Relaxed crystal structures

YbPt5P (P4/mmm), relaxed in r2SCAN:
{"group": "P4/mmm", "cell": {"a": 3.993, "c": 7.087}, "sites": [["Pt", "1a", 0, 0, 0], ["Pt", "4i", 0, 0.5, 0.2992], ["Yb", "1c", 0.5, 0.5, 0], ["P", "1b", 0, 0, 0.5]]}

Sc5PtP (P3m1), relaxed in r2SCAN:
{"group": "P3m1", "cell": {"a": 3.612, "c": 14.329}, "sites": [["Sc", "1a", 0, 0, 0], ["Sc", "1b", "1/3", "2/3", 0.1884], ["P", "1c", "2/3", "1/3", 0.2943], ["Sc", "1a", 0, 0, 0.3993], ["Sc", "1b", "1/3", "2/3", 0.5926], ["Pt", "1a", 0, 0, 0.7056], ["Sc", "1c", "2/3", "1/3", 0.8202]]}
